Relaxed structures: Fd-3m LuIr2(110) on I-43m Pd16S7(110)

3 cells of LuIr2(110) on 2 of Pd16S7(110), with [1-1-2] along [001]; the film is strained by −1.6% and −1.6% in the plane and +1.6% along its normal. The learned potential PET-MAD placed the film on the substrate, for up to three pairs of terminations. DFT then relaxed up to 6 Å on each side of the interface, with the rest of the substrate held and the rest of the film rigid, and the same atoms of each slab alone.

The interface (60 Ir, 30 Lu, 64 Pd and 28 S atoms), relaxed in r2SCAN+rVV10:
182
Lattice="5.1709 7.3128 0 -10.3418 7.3128 0 0 0 38.4" pbc="T T F"
S -5.098 3.763 6.727
S 2.658 3.763 6.727
S -0.801 2.208 6.786
S -7.996 7.3 6.786
S -0.24 7.3 6.786
S -3.386 9.521 6.786
Pd -2.921 3.132 6.935
Pd -6.42 5.606 6.932
Pd 1.336 5.606 6.932
Pd -5.506 10.444 6.935
Pd -1.923 5.687 7.096
Pd -4.341 7.395 7.1
Pd 3.416 7.395 7.1
Pd -4.508 13 7.096
Pd 0.663 0.944 8.262
Pd -0.401 3.869 8.343
Pd -6.561 8.222 8.344
Pd 1.195 8.222 8.344
Pd -1.922 8.257 8.262
Pd -2.986 11.182 8.343
S -3.388 6.177 8.818
S 4.368 6.177 8.818
Pd 2.203 3.114 8.876
Pd -0.382 10.427 8.876
Pd -3.027 3.994 9.499
Pd -5.568 5.788 9.498
Pd 2.188 5.788 9.498
Pd -5.613 11.307 9.499
S -0.008 5.434 9.969
S -5.214 9.116 9.968
S 2.543 9.116 9.968
S -2.593 12.746 9.969
Pd -0.433 2.133 10.505
Pd -8.185 7.617 10.504
Pd -0.429 7.617 10.504
Pd -3.019 9.446 10.505
Pd -3.012 6.708 11.02
Pd 4.744 6.708 11.02
S 1.774 2.511 11.12
S -0.812 9.824 11.12
Pd -1.324 4.563 11.588
Pd -5.598 7.586 11.588
Pd 2.158 7.586 11.588
Pd -3.909 11.876 11.588
Pd -4.571 4.505 11.689
Pd 3.185 4.505 11.689
Pd -1.339 1.843 13.117
S -2.769 3.649 13.149
Pd 0.789 3.595 13.085
Pd -8.192 6.609 13.149
Pd -0.394 6.67 13.12
Pd -7.195 9.203 13.12
Pd 0.542 9.284 13.135
S -5.988 5.939 13.171
S 1.798 5.937 13.153
S -2.596 7.237 13.183
S 5.141 7.281 13.161
Pd -3.862 9.125 13.181
S -5.288 10.914 13.17
Pd -1.844 10.968 13.169
Pd -7.078 11.689 14.546
Pd -1.287 4.553 14.66
Pd -5.539 7.587 14.686
Pd 2.154 7.604 14.718
Pd -4.982 4.69 14.938
Pd -3.982 11.788 14.867
S -8.579 9.799 14.96
S -0.863 9.829 15.006
Pd -3.054 6.616 15.319
Pd -5.644 13.944 15.269
Pd -8.137 7.67 15.647
Pd -0.422 2.078 15.707
Pd -0.497 7.631 15.69
Pd -2.93 9.38 15.914
S -0.033 5.435 16.42
S 2.593 9.033 16.47
Pd 2.247 5.676 16.637
S -5.098 8.826 16.644
S -2.92 12.866 16.585
Pd 0.591 10.145 16.876
Pd -5.852 10.977 16.981
Pd 1.707 3.09 17.218
Pd -2.044 3.985 17.201
Pd -5.967 6.597 17.169
S -3.002 6.083 17.547
Pd -1.652 11.261 17.513
S -5.974 13.282 17.511
Pd -9.595 7.929 17.806
Pd 0.994 7.695 17.904
Pd -1.602 8.808 18.489
Pd -6.977 8.857 18.611
Ir -4.063 12.396 18.555
Pd -1.78 1.656 18.694
Ir -4.516 4.858 18.704
Ir 0.635 5.03 18.696
Lu -4.288 9.435 19.193
Ir -3.055 6.866 19.692
Lu -6.964 11.569 19.688
Ir 4.587 6.794 19.814
Lu 0.79 2.305 19.935
Lu 0.776 9.6 19.943
Lu -1.797 4.273 19.966
Ir -5.737 6.848 19.994
Ir -0.516 6.934 20.104
Ir 2.077 6.861 20.133
Ir -8.254 6.97 20.081
Lu -1.862 11.515 20.141
Ir 0.8 5.014 21.323
Ir -4.328 5.157 21.328
Ir -1.915 8.706 21.294
Ir -6.892 8.775 21.329
Ir -4.414 12.412 21.305
Ir -1.711 1.316 21.385
Lu -4.378 7.946 22.427
Ir -3.083 3.216 22.57
Ir 2.104 3.265 22.647
Lu 3.4 5.949 22.601
Lu -1.813 6.017 22.629
Lu -9.522 7.841 22.576
Lu 0.796 7.821 22.598
Ir -5.683 10.62 22.643
Ir -0.497 10.569 22.57
Ir -0.526 3.272 22.656
Lu -6.924 6.047 22.651
Ir -3.076 10.63 22.668
Ir -4.378 5.136 23.898
Ir 0.803 5.122 23.928
Ir -4.359 12.483 23.903
Ir -1.794 1.419 23.995
Ir -6.941 8.724 23.966
Ir -1.785 8.74 23.952
Lu 0.8 2.333 25.29
Lu -1.786 4.179 25.291
Ir -8.248 6.911 25.289
Ir -5.664 6.913 25.29
Ir -3.077 6.911 25.289
Ir -0.493 6.913 25.29
Ir 2.094 6.911 25.289
Ir 4.678 6.913 25.29
Lu -4.371 9.646 25.29
Lu 0.8 9.646 25.29
Lu -6.957 11.492 25.291
Lu -1.786 11.492 25.291
Ir -1.785 1.427 26.641
Ir -4.373 5.061 26.574
Ir 0.798 5.061 26.574
Ir -6.956 8.74 26.641
Ir -1.785 8.74 26.641
Ir -4.373 12.373 26.574
Ir -0.49 3.241 27.945
Ir -3.068 3.253 27.947
Ir 2.103 3.253 27.947
Lu -6.952 5.998 27.93
Lu -1.781 5.998 27.93
Lu 3.39 5.998 27.93
Lu -9.537 7.872 27.937
Lu -4.366 7.872 27.937
Lu 0.805 7.873 27.937
Ir -5.661 10.553 27.945
Ir -3.068 10.565 27.947
Ir -0.49 10.553 27.945
Ir -4.37 5.137 29.153
Ir 0.801 5.137 29.153
Ir -4.37 12.449 29.153
Ir -1.785 1.504 29.437
Ir -6.955 8.817 29.437
Ir -1.785 8.817 29.437
Ir -8.238 6.893 30.465
Ir -5.657 6.903 30.466
Ir -3.068 6.893 30.465
Ir -0.486 6.903 30.466
Ir 2.103 6.893 30.465
Ir 4.685 6.903 30.466
Lu 0.806 2.26 30.638
Lu -4.365 9.573 30.638
Lu 0.806 9.573 30.638
Lu -1.778 4.296 30.697
Lu -6.949 11.608 30.697
Lu -1.778 11.608 30.697
Ir -4.359 4.839 31.704
Ir 0.811 4.839 31.704
Ir -4.359 12.152 31.704

The strained slab of Fd-3m LuIr2(110) alone (60 Ir and 30 Lu atoms), relaxed in r2SCAN+rVV10:
90
Lattice="5.1709 7.3128 0 -10.3418 7.3128 0 0 0 25.92" pbc="T T F"
Ir -4.362 4.716 6.521
Ir 0.809 4.716 6.521
Ir -4.362 12.029 6.521
Lu -1.776 4.237 7.588
Lu -6.947 11.549 7.588
Lu -1.776 11.549 7.588
Lu 0.805 2.215 7.715
Ir -8.239 6.829 7.727
Ir -5.653 6.826 7.729
Ir -3.068 6.829 7.727
Ir -0.482 6.826 7.729
Ir 2.103 6.829 7.727
Ir 4.689 6.826 7.729
Lu -4.366 9.528 7.715
Lu 0.805 9.528 7.715
Ir -1.773 1.36 8.916
Ir -6.944 8.672 8.916
Ir -1.773 8.673 8.916
Ir -4.368 5.072 9.074
Ir 0.803 5.072 9.074
Ir -4.368 12.385 9.074
Ir -3.065 3.2 10.307
Ir -0.498 3.206 10.295
Ir 2.106 3.2 10.307
Lu -6.952 5.926 10.322
Lu -1.781 5.926 10.322
Lu 3.39 5.927 10.322
Lu -9.535 7.774 10.318
Lu -4.364 7.774 10.318
Lu 0.807 7.774 10.318
Ir -5.669 10.519 10.295
Ir -3.065 10.512 10.307
Ir -0.498 10.518 10.295
Ir -1.776 1.338 11.602
Ir -4.364 5.048 11.63
Ir 0.807 5.048 11.63
Ir -6.947 8.651 11.602
Ir -1.776 8.65 11.602
Ir -4.364 12.361 11.63
Lu 0.805 2.269 12.977
Lu -1.782 4.114 12.978
Ir -8.244 6.846 12.976
Ir -5.659 6.849 12.977
Ir -3.073 6.846 12.976
Ir -0.488 6.849 12.977
Ir 2.098 6.846 12.976
Ir 4.683 6.849 12.977
Lu -4.366 9.582 12.977
Lu 0.805 9.582 12.977
Lu -6.953 11.427 12.978
Lu -1.782 11.427 12.978
Ir -1.781 1.363 14.328
Ir -4.369 4.996 14.261
Ir 0.802 4.996 14.261
Ir -6.952 8.676 14.328
Ir -1.781 8.676 14.328
Ir -4.369 12.309 14.261
Ir -3.063 3.188 15.634
Ir -0.486 3.176 15.633
Ir 2.108 3.188 15.634
Lu -6.947 5.934 15.617
Lu -1.776 5.934 15.617
Lu 3.394 5.934 15.617
Lu -9.533 7.808 15.624
Lu -4.362 7.808 15.624
Lu 0.809 7.808 15.624
Ir -5.657 10.489 15.633
Ir -3.063 10.501 15.634
Ir -0.486 10.489 15.633
Ir -4.366 5.072 16.841
Ir 0.805 5.072 16.841
Ir -4.366 12.385 16.841
Ir -1.78 1.439 17.125
Ir -6.951 8.752 17.125
Ir -1.78 8.752 17.125
Ir -8.234 6.828 18.153
Ir -5.652 6.838 18.153
Ir -3.063 6.828 18.153
Ir -0.482 6.838 18.153
Ir 2.108 6.828 18.153
Ir 4.689 6.839 18.153
Lu 0.81 2.195 18.325
Lu -4.36 9.508 18.325
Lu 0.81 9.508 18.325
Lu -1.774 4.231 18.384
Lu -6.945 11.544 18.384
Lu -1.774 11.544 18.384
Ir -4.355 4.775 19.392
Ir 0.816 4.775 19.392
Ir -4.355 12.088 19.392

The interface (60 Ir, 30 Lu, 64 Pd and 28 S atoms), relaxed in r2SCAN+rVV10:
182
Lattice="5.1709 7.3128 0 -10.3418 7.3128 0 0 0 38.4" pbc="T T F"
S -5.098 3.763 7.13
S 2.658 3.763 7.13
S -0.801 2.208 7.189
S -7.996 7.3 7.19
S -0.24 7.3 7.19
S -3.386 9.521 7.189
Pd -2.921 3.132 7.339
Pd -6.42 5.606 7.336
Pd 1.336 5.606 7.336
Pd -5.506 10.444 7.339
Pd -1.923 5.687 7.5
Pd -4.341 7.395 7.503
Pd 3.416 7.395 7.503
Pd -4.508 13 7.5
Pd 0.663 0.944 8.666
Pd -0.401 3.869 8.747
Pd -6.561 8.222 8.747
Pd 1.195 8.222 8.747
Pd -1.922 8.257 8.666
Pd -2.986 11.182 8.747
S -3.388 6.177 9.222
S 4.368 6.177 9.222
Pd 2.203 3.114 9.279
Pd -0.382 10.427 9.279
Pd -3.027 3.994 9.903
Pd -5.568 5.788 9.901
Pd 2.188 5.788 9.901
Pd -5.613 11.307 9.903
S -0.008 5.434 10.372
S -5.214 9.116 10.371
S 2.543 9.116 10.371
S -2.593 12.746 10.372
Pd -0.433 2.133 10.909
Pd -8.185 7.617 10.908
Pd -0.429 7.617 10.908
Pd -3.019 9.446 10.909
Pd -3.012 6.708 11.423
Pd 4.744 6.708 11.423
S 1.774 2.511 11.523
S -0.812 9.824 11.523
Pd -1.324 4.563 11.991
Pd -5.598 7.586 11.991
Pd 2.158 7.586 11.991
Pd -3.909 11.876 11.991
Pd -4.571 4.505 12.092
Pd 3.185 4.505 12.092
S 0.019 0.118 13.467
Pd -1.371 1.91 13.548
S -6.031 5.861 13.532
S -2.617 7.339 13.545
Pd -3.967 9.17 13.543
Pd -7.186 9.264 13.489
Pd 0.594 9.292 13.53
Pd 0.728 3.686 13.605
S 1.728 5.99 13.598
Pd -8.174 6.695 13.572
Pd -0.436 6.703 13.551
S -5.354 11.03 13.559
Pd -1.823 10.951 13.578
S -2.729 3.77 13.65
Pd 2.931 4.581 15.074
Pd -5.725 7.471 15.114
Pd -4.679 4.579 15.154
Pd 2.112 7.622 15.175
Pd -3.939 11.9 15.168
Pd -1.377 4.693 15.296
S -8.499 9.757 15.387
Pd 4.679 6.699 15.492
S -0.693 9.822 15.46
Pd -3.143 6.763 15.659
Pd -0.313 2.226 16.077
Pd -2.866 9.497 16.059
Pd -0.514 7.62 16.158
Pd -8.364 7.597 16.345
S -5.054 9.087 16.541
S -2.465 1.902 16.77
S -2.882 12.713 17.04
Pd -5.777 11.154 17.066
S -0.277 5.569 17.223
Pd -3.023 4.042 17.382
Pd 2.114 3.011 17.594
Pd 1.97 5.691 17.552
Pd -5.852 5.762 17.589
S 4.175 6.048 17.57
Pd -0.314 10.367 17.716
S -3.612 6.228 17.838
Pd 1.229 8.175 18.2
Pd -6.464 8.371 18.197
Pd -1.954 8.253 18.448
Pd -3.563 10.809 18.352
Pd -0.783 0.843 18.505
Pd -0.387 3.608 18.566
Ir -0.097 6.279 19.488
Ir -4.369 7.511 19.576
Ir -8.604 8.82 19.627
Ir -6.231 12.408 19.603
Ir -2.765 2.673 19.692
Ir -1.502 11.417 19.722
Lu 1.594 4.166 20.637
Lu -4.213 4.919 20.631
Lu -0.156 9.125 20.613
Lu -5.984 9.77 20.59
Lu -7.005 6.691 20.654
Lu 2.516 7.274 20.668
Ir -3.07 9.454 20.666
Ir -3.932 11.892 20.779
Ir -4.804 14.282 20.799
Ir -0.524 2.109 20.852
Ir -2.132 7.015 20.898
Ir -1.383 4.548 20.993
Ir 0.057 6.39 22.146
Ir -4.366 7.654 22.192
Ir -8.702 8.776 22.227
Ir -6.072 12.442 22.229
Ir -2.685 2.693 22.254
Ir -1.843 11.213 22.278
Ir -5.634 5.77 23.388
Lu 4.238 7.883 23.435
Lu -1.758 8.503 23.427
Lu -4.386 10.327 23.417
Lu -0.043 3.643 23.453
Lu -2.677 5.466 23.486
Ir 2.131 5.778 23.503
Ir -6.52 8.211 23.499
Ir 1.221 8.2 23.546
Ir -7.403 10.631 23.459
Ir 0.364 10.651 23.476
Lu -3.474 13.381 23.457
Ir -2.661 2.711 24.893
Ir -0.03 6.366 24.87
Ir -4.405 7.576 24.878
Ir -8.667 8.812 24.878
Ir -1.774 11.264 24.887
Ir -6.114 12.432 24.89
Ir -0.491 2.099 26.166
Lu 1.655 4.23 26.167
Ir -1.351 4.537 26.166
Lu -4.361 4.845 26.166
Lu -6.963 6.668 26.167
Ir -2.215 6.975 26.166
Lu 2.534 7.282 26.166
Lu -0.068 9.106 26.167
Ir -3.074 9.412 26.166
Lu -6.084 9.72 26.166
Ir -3.939 11.85 26.166
Ir -4.798 14.287 26.166
Ir -2.647 2.708 27.503
Ir -0.057 6.369 27.499
Ir -4.37 7.584 27.503
Ir -8.675 8.807 27.499
Ir -1.78 11.244 27.499
Ir -6.094 12.459 27.503
Lu -0.072 3.613 28.748
Lu -1.796 8.488 28.748
Lu -3.52 13.363 28.748
Lu -2.634 5.45 28.75
Ir 2.09 5.744 28.789
Ir -5.648 5.75 28.795
Lu 4.26 7.888 28.75
Ir -6.529 8.182 28.789
Ir 1.247 8.188 28.795
Lu -4.358 10.325 28.75
Ir -7.371 10.626 28.795
Ir 0.366 10.62 28.789
Ir -2.693 2.696 30.231
Ir -0.018 6.381 30.222
Ir -4.417 7.571 30.231
Ir -8.636 8.819 30.222
Ir -1.742 11.256 30.222
Ir -6.14 12.446 30.231
Ir -0.494 2.09 31.312
Lu 1.537 4.184 31.303
Ir -1.349 4.532 31.316
Lu -4.249 4.883 31.307
Lu -7.081 6.622 31.303
Ir -2.218 6.965 31.312
Lu 2.646 7.321 31.307
Lu -0.186 9.059 31.303
Ir -3.072 9.407 31.316
Lu -5.972 9.758 31.307
Ir -3.941 11.84 31.312
Ir -4.796 14.282 31.316

The strained slab of Fd-3m LuIr2(110) alone (60 Ir and 30 Lu atoms), relaxed in r2SCAN+rVV10:
90
Lattice="5.1709 7.3128 0 -10.3418 7.3128 0 0 0 25.6" pbc="T T F"
Ir -2.885 2.607 6.993
Ir 0.142 6.47 6.992
Ir -4.608 7.482 6.993
Ir -8.476 8.907 6.992
Ir -1.581 11.345 6.992
Ir -6.332 12.358 6.993
Lu 1.572 4.209 8.014
Lu -4.315 4.868 8.016
Lu -7.046 6.646 8.014
Lu 2.58 7.306 8.016
Lu -0.152 9.084 8.014
Lu -6.038 9.743 8.016
Ir -0.51 2.101 8.057
Ir -1.371 4.539 8.06
Ir -2.234 6.976 8.057
Ir -3.094 9.414 8.06
Ir -3.957 11.851 8.056
Ir -4.818 14.289 8.06
Ir -2.601 2.748 9.544
Ir -0.141 6.332 9.542
Ir -4.325 7.623 9.544
Ir -8.759 8.77 9.542
Ir -1.864 11.207 9.542
Ir -6.049 12.498 9.544
Lu -0.069 3.627 10.744
Lu -2.672 5.454 10.745
Lu 4.222 7.892 10.745
Lu -1.793 8.502 10.744
Lu -4.396 10.329 10.745
Lu -3.517 13.377 10.744
Ir -5.68 5.758 10.762
Ir 2.076 5.758 10.76
Ir -6.543 8.196 10.76
Ir 1.215 8.196 10.762
Ir -7.403 10.634 10.762
Ir 0.352 10.633 10.76
Ir -2.678 2.701 12.167
Ir -0.066 6.382 12.164
Ir -4.402 7.576 12.167
Ir -8.685 8.819 12.164
Ir -1.79 11.257 12.164
Ir -6.126 12.451 12.167
Ir -0.51 2.102 13.463
Lu 1.636 4.233 13.464
Ir -1.369 4.54 13.463
Lu -4.379 4.848 13.463
Lu -6.982 6.671 13.464
Ir -2.234 6.978 13.463
Lu 2.515 7.285 13.463
Lu -0.087 9.108 13.464
Ir -3.093 9.415 13.463
Lu -6.103 9.723 13.463
Ir -3.958 11.853 13.463
Ir -4.817 14.29 13.463
Ir -2.666 2.711 14.8
Ir -0.076 6.372 14.796
Ir -4.389 7.587 14.8
Ir -8.694 8.809 14.796
Ir -1.799 11.247 14.796
Ir -6.113 12.462 14.8
Lu -0.091 3.615 16.045
Lu -2.653 5.453 16.048
Lu 4.241 7.89 16.048
Lu -1.815 8.491 16.045
Lu -4.377 10.328 16.048
Lu -3.538 13.366 16.045
Ir 2.071 5.747 16.086
Ir -5.667 5.753 16.092
Ir -6.547 8.185 16.086
Ir 1.228 8.191 16.092
Ir -7.39 10.629 16.092
Ir 0.347 10.623 16.086
Ir -2.712 2.698 17.528
Ir -0.037 6.384 17.519
Ir -4.436 7.574 17.528
Ir -8.655 8.822 17.519
Ir -1.76 11.259 17.519
Ir -6.159 12.449 17.528
Ir -0.513 2.093 18.609
Lu 1.518 4.187 18.6
Ir -1.367 4.534 18.614
Lu -4.267 4.886 18.605
Lu -7.1 6.624 18.6
Ir -2.236 6.968 18.609
Lu 2.627 7.323 18.605
Lu -0.205 9.062 18.6
Ir -3.091 9.41 18.614
Lu -5.991 9.761 18.605
Ir -3.96 11.843 18.609
Ir -4.815 14.285 18.614

The interface (60 Ir, 30 Lu, 64 Pd and 28 S atoms), relaxed in r2SCAN+rVV10:
182
Lattice="5.1709 7.3128 0 -10.3418 7.3128 0 0 0 38.4" pbc="T T F"
S -0.801 2.208 6.917
S -5.098 3.763 6.858
S 2.658 3.763 6.858
S -7.996 7.3 6.918
S -0.24 7.3 6.918
S -3.386 9.521 6.917
Pd -2.921 3.132 7.067
Pd -6.42 5.606 7.064
Pd 1.336 5.606 7.064
Pd -5.506 10.444 7.067
Pd -1.923 5.687 7.228
Pd -4.341 7.395 7.231
Pd 3.416 7.395 7.231
Pd -4.508 13 7.228
Pd 0.663 0.944 8.394
Pd -1.922 8.257 8.394
Pd -0.401 3.869 8.475
Pd -6.561 8.222 8.475
Pd 1.195 8.222 8.475
Pd -2.986 11.182 8.475
S -3.388 6.177 8.95
S 4.368 6.177 8.95
Pd 2.203 3.114 9.007
Pd -0.382 10.427 9.007
Pd -3.027 3.994 9.631
Pd -5.568 5.788 9.629
Pd 2.188 5.788 9.629
Pd -5.613 11.307 9.631
S -0.008 5.434 10.1
S -5.214 9.116 10.099
S 2.543 9.116 10.099
S -2.593 12.746 10.1
Pd -0.433 2.133 10.637
Pd -8.185 7.617 10.636
Pd -0.429 7.617 10.636
Pd -3.019 9.446 10.637
Pd -3.012 6.708 11.151
Pd 4.744 6.708 11.151
S 1.774 2.511 11.251
S -0.812 9.824 11.251
Pd -1.324 4.563 11.719
Pd -5.598 7.586 11.719
Pd 2.158 7.586 11.719
Pd -3.909 11.876 11.719
Pd -4.571 4.505 11.82
Pd 3.185 4.505 11.82
Pd 0.822 3.596 13.239
S -5.99 5.902 13.223
S 1.88 5.935 13.218
Pd -0.338 6.66 13.171
Pd -1.822 10.924 13.191
Pd -1.363 1.817 13.307
S -2.744 3.656 13.344
Pd -8.165 6.679 13.273
S -2.549 7.255 13.322
S 5.163 7.308 13.309
Pd -3.889 9.094 13.327
Pd -7.082 9.236 13.332
S -5.301 10.912 13.309
Pd 0.711 9.301 13.353
Pd -1.253 4.575 14.848
Pd -5.526 7.347 14.911
Pd -7.07 11.795 14.862
Pd -3.869 11.805 14.852
Pd -4.397 4.428 14.965
Pd 2.282 7.433 14.998
S -0.814 10.073 15.118
S -8.436 9.925 15.165
Pd -5.49 13.942 15.43
Pd -2.953 6.619 15.466
Pd -0.502 7.883 15.571
Pd -0.247 2.195 15.76
S 0.41 5.848 15.836
Pd -8.089 7.796 15.845
Pd -2.865 9.439 15.968
S -7.795 5.627 16.381
S -4.913 8.772 16.559
S 3.091 8.716 16.945
Pd -5.505 10.905 16.974
Pd -5.683 5.673 17.201
Pd -2.847 3.53 17.285
Pd 2.204 5.686 17.342
Pd -0.655 10.282 17.436
Pd -8.199 10.257 17.46
Pd -0.32 4.653 17.605
S -3.387 5.731 17.63
Pd 0.976 8.173 17.74
S -5.834 13.11 17.652
Pd -1.753 7.401 18.145
Pd -3.545 12.202 18.391
Pd -0.396 2.121 18.524
Pd -6.072 8.457 18.451
Lu -3.228 9.55 19.062
Ir 1.178 4.187 19.746
Ir 0.323 6.587 19.743
Lu -6.254 11.178 19.702
Ir -1.267 11.584 19.687
Lu -1.838 4.628 19.831
Ir -8.291 9.066 19.828
Ir -0.447 9.106 19.827
Lu -5.053 14.303 19.822
Lu -4.526 6.457 19.867
Lu 2.458 8.753 19.881
Ir -7.391 6.643 19.958
Ir -4.453 3.599 21.137
Ir 2.4 5.991 21.095
Ir -1.795 7.305 21.052
Ir -3.501 12.018 21.07
Ir -0.034 2.461 21.184
Ir -6.205 8.529 21.196
Lu -1.912 9.973 22.29
Ir -5.676 12.753 22.277
Ir -2.252 3.015 22.415
Ir -3.118 5.46 22.399
Ir -3.974 7.911 22.362
Ir 3.785 7.864 22.351
Lu -7.849 10.617 22.434
Lu -0.123 5.128 22.451
Lu -6.152 5.73 22.455
Lu -8.723 7.543 22.484
Lu 0.759 8.175 22.46
Ir -4.853 10.311 22.509
Ir -4.459 3.601 23.706
Ir 2.477 6.032 23.697
Ir -1.77 7.286 23.68
Ir -6.17 8.45 23.746
Ir -3.528 12.162 23.716
Ir -0.092 2.369 23.759
Ir 1.196 4.211 25.086
Lu -1.814 4.519 25.087
Lu -4.416 6.342 25.088
Ir -7.422 6.648 25.086
Ir 0.332 6.649 25.087
Lu 2.479 8.78 25.088
Ir -8.286 9.086 25.087
Ir -0.527 9.086 25.086
Lu -3.537 9.394 25.087
Lu -6.139 11.217 25.088
Ir -1.392 11.524 25.087
Lu -5.261 14.269 25.087
Ir -0.1 2.384 26.419
Ir -4.408 3.603 26.42
Ir 2.486 6.041 26.42
Ir -1.824 7.259 26.419
Ir -6.132 8.479 26.42
Ir -3.547 12.134 26.419
Ir -2.253 2.99 27.776
Lu -0.112 5.118 27.785
Ir -3.111 5.429 27.775
Lu -6.12 5.736 27.785
Lu -8.73 7.555 27.785
Ir -3.977 7.866 27.776
Ir 3.784 7.867 27.775
Lu 0.775 8.173 27.785
Lu -1.836 9.993 27.785
Ir -4.834 10.304 27.775
Lu -7.843 10.611 27.785
Ir -5.701 12.741 27.776
Ir -0.041 2.402 29.033
Ir -4.464 3.58 29.03
Ir 2.43 6.018 29.03
Ir -1.764 7.277 29.033
Ir -6.188 8.455 29.03
Ir -3.488 12.152 29.033
Ir 1.209 4.203 30.447
Ir -7.409 6.641 30.447
Ir -0.514 9.078 30.447
Ir 0.332 6.635 30.459
Ir -8.287 9.072 30.459
Ir -1.392 11.51 30.459
Lu -1.746 4.532 30.573
Lu -4.477 6.306 30.579
Lu 2.417 8.743 30.579
Lu -3.469 9.408 30.573
Lu -6.201 11.181 30.579
Lu -5.193 14.283 30.573
Ir -0.318 2.295 31.578
Ir -4.173 3.67 31.577
Ir 2.722 6.107 31.577
Ir -2.042 7.17 31.578
Ir -5.896 8.545 31.577
Ir -3.765 12.045 31.578

The strained slab of Fd-3m LuIr2(110) alone (60 Ir and 30 Lu atoms), relaxed in r2SCAN+rVV10:
90
Lattice="5.1709 7.3128 0 -10.3418 7.3128 0 0 0 25.6" pbc="T T F"
Ir 1.183 4.221 6.907
Ir -7.435 6.659 6.906
Ir -0.541 9.096 6.907
Lu -1.725 4.565 7.013
Lu -4.532 6.314 7.014
Ir 0.316 6.657 6.957
Lu 2.362 8.752 7.014
Ir -8.302 9.095 6.957
Lu -3.449 9.44 7.013
Lu -6.256 11.19 7.014
Ir -1.408 11.532 6.957
Lu -5.172 14.315 7.013
Ir -0.138 2.409 8.074
Ir -4.398 3.601 8.073
Ir 2.496 6.039 8.073
Ir -1.862 7.284 8.074
Ir -6.122 8.476 8.073
Ir -3.585 12.159 8.074
Ir -3.121 5.436 9.432
Ir 3.774 7.873 9.432
Ir -4.845 10.311 9.432
Ir -2.272 2.994 9.539
Lu -0.098 5.142 9.543
Lu -6.161 5.738 9.544
Lu -8.716 7.579 9.543
Ir -3.996 7.869 9.539
Lu 0.733 8.175 9.544
Lu -1.821 10.017 9.543
Lu -7.885 10.613 9.544
Ir -5.719 12.744 9.539
Ir -0.057 2.404 10.726
Ir -4.481 3.605 10.725
Ir 2.413 6.043 10.725
Ir -1.781 7.279 10.726
Ir -6.205 8.481 10.725
Ir -3.505 12.155 10.726
Ir 1.18 4.222 12.131
Lu -1.83 4.53 12.131
Lu -4.432 6.353 12.132
Ir -7.438 6.659 12.131
Ir 0.316 6.66 12.131
Lu 2.463 8.791 12.132
Ir -8.302 9.097 12.131
Ir -0.543 9.097 12.131
Lu -3.553 9.405 12.131
Lu -6.155 11.228 12.132
Ir -1.408 11.535 12.131
Lu -5.277 14.28 12.131
Ir -0.116 2.395 13.464
Ir -4.424 3.615 13.465
Ir 2.47 6.052 13.465
Ir -1.84 7.27 13.464
Ir -6.148 8.49 13.465
Ir -3.563 12.146 13.464
Ir -2.269 3.002 14.82
Lu -0.128 5.129 14.83
Ir -3.127 5.44 14.82
Lu -6.136 5.747 14.829
Lu -8.746 7.567 14.83
Ir -3.993 7.877 14.82
Ir 3.768 7.878 14.82
Lu 0.759 8.184 14.829
Lu -1.852 10.004 14.83
Ir -4.85 10.315 14.82
Lu -7.859 10.622 14.829
Ir -5.717 12.752 14.82
Ir -0.057 2.413 16.078
Ir -4.48 3.591 16.075
Ir 2.414 6.029 16.075
Ir -1.78 7.288 16.078
Ir -6.204 8.466 16.075
Ir -3.504 12.163 16.078
Ir 1.193 4.214 17.492
Ir 0.316 6.646 17.503
Ir -7.425 6.652 17.492
Ir -8.303 9.083 17.503
Ir -0.53 9.089 17.492
Ir -1.408 11.521 17.503
Lu -1.762 4.544 17.618
Lu -4.493 6.317 17.624
Lu 2.401 8.754 17.624
Lu -3.485 9.419 17.618
Lu -6.217 11.192 17.624
Lu -5.209 14.294 17.618
Ir -0.334 2.306 18.622
Ir -4.189 3.681 18.622
Ir 2.706 6.119 18.622
Ir -2.058 7.181 18.622
Ir -5.912 8.556 18.622
Ir -3.781 12.056 18.622
